Relaxed crystal structures

Ca2Sc2O5 (P-3m1), relaxed in r2SCAN:
{"group": "P-3m1", "cell": {"a": 3.338, "c": 11.449}, "sites": [["Ca", "2d", "1/3", "2/3", 0.1266], ["Sc", "2d", "1/3", "2/3", 0.6247], ["O", "1a", 0, 0, 0], ["O", "2c", 0, 0, 0.2514], ["O", "2d", "1/3", "2/3", 0.4266]]}

Ca2Sc2O5 (C2/m), relaxed in r2SCAN:
{"group": "C2/m", "cell": {"a": 10.599, "b": 3.143, "c": 14.429, "beta": 112.55}, "sites": [["Ca", "4i", 0.4902, 0, 0.1913], ["Ca", "4i", 0.1046, 0, 0.4425], ["Sc", "4i", 0.1634, 0, 0.0552], ["Sc", "4i", 0.3086, 0, 0.3261], ["O", "4i", 0.1491, 0, 0.1926], ["O", "4i", 0.8074, 0, 0.0839], ["O", "4i", 0.9214, 0, 0.2969], ["O", "4i", 0.7274, 0, 0.3886], ["O", "2b", 0, 0.5, 0], ["O", "2d", 0, 0.5, 0.5]]}

Ca2Sc2O5 (C2/m), relaxed in r2SCAN:
{"group": "C2/m", "cell": {"a": 11.402, "b": 3.2, "c": 7.816, "beta": 122.58}, "sites": [["Ca", "4i", 0.4128, 0, 0.6369], ["Sc", "4i", 0.2115, 0, 0.8035], ["O", "4i", 0.2165, 0, 0.3035], ["O", "4i", 0.3637, 0, 0.1084], ["O", "2c", 0, 0, 0.5]]}

Ca2Sc2O5 (P-1), relaxed in r2SCAN:
{"group": "P-1", "cell": {"a": 5.78, "b": 6.402, "c": 7.16, "alpha": 102.84, "beta": 73.66, "gamma": 105.4}, "sites": [["Ca", "2i", 0.9212, 0.6955, 0.1697], ["Ca", "2i", 0.7212, 0.4434, 0.5772], ["Sc", "2i", 0.5111, 0.7514, -0.0169], ["Sc", "2i", 0.3019, 0.0509, 0.4064], ["O", "2i", 0.2657, 0.9609, 0.1159], ["O", "2i", 0.0109, 0.2264, 0.5242], ["O", "2i", 0.5484, 0.3331, 0.2962], ["O", "2i", 0.5734, 0.8513, 0.3196], ["O", "2i", 0.2458, 0.4783, 0.0876]]}

Ca2Sc2O5 (P21/m), relaxed in r2SCAN:
{"group": "P2_1/m", "cell": {"a": 11.043, "b": 3.173, "c": 25.147, "beta": 89.26}, "sites": [["Sc", "2e", 0.8912, 0.75, 0.0294], ["Sc", "2e", 0.3852, 0.25, 0.1569], ["Sc", "2e", 0.6013, 0.75, 0.214], ["Sc", "2e", 0.3869, 0.75, 0.0274], ["Sc", "2e", 0.8841, 0.25, 0.1602], ["Sc", "2e", 0.1043, 0.75, 0.2166], ["Sc", "2e", 0.0812, 0.25, 0.348], ["Sc", "2e", 0.5799, 0.75, 0.3558], ["Ca", "2e", 0.6497, 0.25, 0.0946], ["Ca", "2e", 0.1477, 0.75, 0.0925], ["Ca", "2e", 0.3485, 0.75, 0.2781], ["Ca", "2e", 0.8229, 0.25, 0.2811], ["Ca", "2e", 0.3423, 0.25, 0.411], ["Ca", "2e", 0.8449, 0.75, 0.4106], ["Ca", "2e", 0.6142, 0.25, 0.4725], ["Ca", "2e", 0.1124, 0.75, 0.4699], ["O", "2e", 0.3203, 0.25, 0.078], ["O", "2e", 0.829, 0.75, 0.1089], ["O", "2e", 0.1614, 0.25, 0.2723], ["O", "2e", 0.6755, 0.75, 0.2885], ["O", "2e", 0.0227, 0.25, 0.0468], ["O", "2e", 0.5146, 0.75, 0.1379], ["O", "2e", 0.4687, 0.25, 0.2302], ["O", "2e", 0.7835, 0.25, 0.0085], ["O", "2e", 0.7082, 0.25, 0.1901], ["O", "2e", 0.2772, 0.75, 0.1824], ["O", "2e", 0.5757, 0.75, 0.0286], ["O", "2e", 0.0733, 0.25, 0.1606], ["O", "2e", 0.9166, 0.75, 0.2175], ["O", "2e", 0.9601, 0.75, 0.3334], ["O", "2e", 0.4565, 0.25, 0.338], ["O", "2e", 0.1946, 0.75, 0.38], ["O", "2e", 0.6952, 0.25, 0.3875], ["O", "2e", 0.9804, 0.25, 0.4393], ["O", "2e", 0.48, 0.75, 0.4404], ["O", "2e", 0.2484, 0.25, 0.4985]]}

Ca2Sc2O5 (P21/m), relaxed in r2SCAN:
{"group": "P2_1/m", "cell": {"a": 10.6, "b": 3.157, "c": 26.494, "beta": 92.05}, "sites": [["Sc", "2e", 0.1103, 0.25, 0.0327], ["Sc", "2e", 0.361, 0.75, 0.0803], ["Sc", "2e", 0.6221, 0.25, 0.1594], ["Sc", "2e", 0.8636, 0.75, 0.1122], ["Sc", "2e", 0.4105, 0.75, 0.2249], ["Sc", "2e", 0.1689, 0.25, 0.2712], ["Sc", "2e", 0.921, 0.75, 0.3527], ["Sc", "2e", 0.6677, 0.25, 0.3029], ["Ca", "2e", 0.6327, 0.75, 0.0329], ["Ca", "2e", 0.1432, 0.75, 0.1585], ["Ca", "2e", 0.8917, 0.25, 0.2261], ["Ca", "2e", 0.4001, 0.25, 0.3529], ["Ca", "2e", 0.153, 0.25, 0.4129], ["Ca", "2e", 0.6506, 0.75, 0.4151], ["Ca", "2e", 0.3846, 0.75, 0.4722], ["Ca", "2e", 0.8838, 0.25, 0.4677], ["O", "2e", 0.2389, 0.75, 0.0143], ["O", "2e", 0.9799, 0.75, 0.0447], ["O", "2e", 0.4647, 0.25, 0.0488], ["O", "2e", 0.2314, 0.25, 0.0994], ["O", "2e", 0.7539, 0.75, 0.1786], ["O", "2e", 0.4899, 0.75, 0.1476], ["O", "2e", 0.9724, 0.25, 0.1431], ["O", "2e", 0.73, 0.25, 0.0928], ["O", "2e", 0.2818, 0.25, 0.2056], ["O", "2e", 0.546, 0.25, 0.2375], ["O", "2e", 0.0602, 0.75, 0.2386], ["O", "2e", 0.3002, 0.75, 0.2901], ["O", "2e", 0.7939, 0.25, 0.3792], ["O", "2e", 0.0381, 0.25, 0.3338], ["O", "2e", 0.5673, 0.75, 0.3345], ["O", "2e", 0.7985, 0.75, 0.2874], ["O", "2e", 0.2934, 0.75, 0.3959], ["O", "2e", 0.0045, 0.75, 0.433], ["O", "2e", 0.5241, 0.25, 0.444], ["O", "2e", 0.2424, 0.25, 0.5022]]}

Ca2Sc2O5 (Pnnm), relaxed in r2SCAN:
{"group": "Pnnm", "cell": {"a": 11.452, "b": 12.162, "c": 3.154}, "sites": [["Ca", "4g", 0.0425, 0.2568, 0], ["Ca", "4g", 0.2857, 0.359, 0], ["Sc", "2a", 0, 0, 0], ["Sc", "2d", 0, 0.5, 0.5], ["Sc", "4g", 0.2207, 0.6014, 0], ["O", "4g", 0.1074, 0.4493, 0], ["O", "4g", 0.1872, 0.0195, 0], ["O", "4g", 0.2995, 0.7496, 0], ["O", "4g", 0.4011, 0.1505, 0], ["O", "4g", 0.4827, 0.3835, 0]]}
